Relaxed point defects in CuAu3Ti4 (Pmma)

Each is one defect in a periodic cell, named by the atoms that it adds and removes. Nearby atoms may have rearranged, and its site needn't be the most stable one. Unless it was free, the lattice is the bulk crystal's, which may come from another functional.

One Cu vacancy (Au36Cu11Ti48, net moment 0.7 μB), relaxed in r2SCAN:
95
Lattice="0 0 -9.8024 0 -11.558 0 -13.7196 -23.1159 0" pbc="T T T"
Cu -10.31 -28.895 -8.987
Cu -5.717 -17.337 -8.973
Cu -1.123 -5.779 -8.987
Au -10.289 -26.101 -8.929
Au -10.287 -23.116 -8.943
Au -10.289 -20.131 -8.929
Au -5.717 -20.123 -8.917
Au -5.717 -14.551 -8.917
Au -5.717 -11.558 -8.939
Au -1.146 -11.558 -8.943
Au -1.144 -8.573 -8.929
Au -1.144 -2.985 -8.929
Ti -12.576 -30.239 -8.297
Ti -12.576 -27.551 -8.297
Ti -12.576 -24.561 -8.256
Ti -12.576 -21.671 -8.256
Ti -8.019 -18.664 -8.254
Ti -8.019 -16.01 -8.254
Ti -3.414 -16.01 -8.254
Ti -3.414 -7.106 -8.254
Ti -7.999 -24.566 -8.242
Ti -7.999 -21.666 -8.242
Ti -3.434 -13.008 -8.242
Ti -3.434 -10.108 -8.242
Ti -10.283 -24.569 -6.47
Ti -10.283 -21.663 -6.47
Ti -5.717 -13.009 -6.456
Ti -1.15 -13.011 -6.47
Ti -5.717 -10.107 -6.456
Ti -1.15 -10.105 -6.47
Ti -10.345 -27.57 -6.403
Ti -10.345 -18.662 -6.403
Ti -5.717 -18.66 -6.434
Ti -5.717 -16.014 -6.434
Ti -1.088 -7.104 -6.403
Ti -1.088 -4.454 -6.403
Au -12.576 -31.734 -5.785
Au -12.576 -26.056 -5.785
Au -12.576 -23.116 -5.771
Au -8.002 -23.116 -5.763
Au -8.013 -20.117 -5.781
Au -8.013 -14.556 -5.781
Au -3.42 -14.556 -5.781
Au -3.431 -11.558 -5.763
Au -3.42 -8.559 -5.781
Cu -8.018 -17.337 -5.705
Cu -3.415 -5.779 -5.705
Cu -5.717 -17.337 -4.096
Au -10.29 -26.107 -4.022
Au -10.291 -23.116 -4.043
Au -10.29 -20.125 -4.022
Au -5.717 -20.143 -4.031
Cu -10.197 -17.337 -4.035
Au -5.717 -14.531 -4.031
Au -5.717 -11.558 -4.036
Au -1.142 -11.558 -4.043
Au -1.143 -8.567 -4.022
Cu -1.236 -5.779 -4.035
Au -1.143 -2.991 -4.022
Ti -12.576 -30.189 -3.463
Ti -12.576 -27.601 -3.463
Ti -7.976 -18.671 -3.355
Ti -7.976 -16.003 -3.355
Ti -3.457 -16.003 -3.355
Ti -3.457 -7.113 -3.355
Ti -12.576 -24.571 -3.342
Ti -8.005 -24.564 -3.339
Ti -12.576 -21.661 -3.342
Ti -8.005 -21.668 -3.339
Ti -3.428 -13.006 -3.339
Ti -3.428 -10.11 -3.339
Ti -10.285 -24.564 -1.561
Ti -10.285 -21.668 -1.561
Ti -5.717 -13.014 -1.558
Ti -1.148 -13.006 -1.561
Ti -5.717 -10.102 -1.558
Ti -1.148 -10.11 -1.561
Ti -10.3 -27.567 -1.545
Ti -10.3 -18.665 -1.545
Ti -5.717 -18.661 -1.523
Ti -5.717 -16.013 -1.523
Ti -1.133 -7.107 -1.545
Ti -1.133 -4.451 -1.545
Au -12.576 -31.681 -0.897
Au -12.576 -26.109 -0.897
Au -12.576 -23.116 -0.87
Au -7.999 -23.116 -0.862
Au -8.005 -20.126 -0.872
Au -8.005 -14.548 -0.872
Au -3.428 -14.548 -0.872
Au -3.434 -11.558 -0.862
Au -3.428 -8.568 -0.872
Cu -12.576 -28.895 -0.834
Cu -8.01 -17.337 -0.793
Cu -3.423 -5.779 -0.793
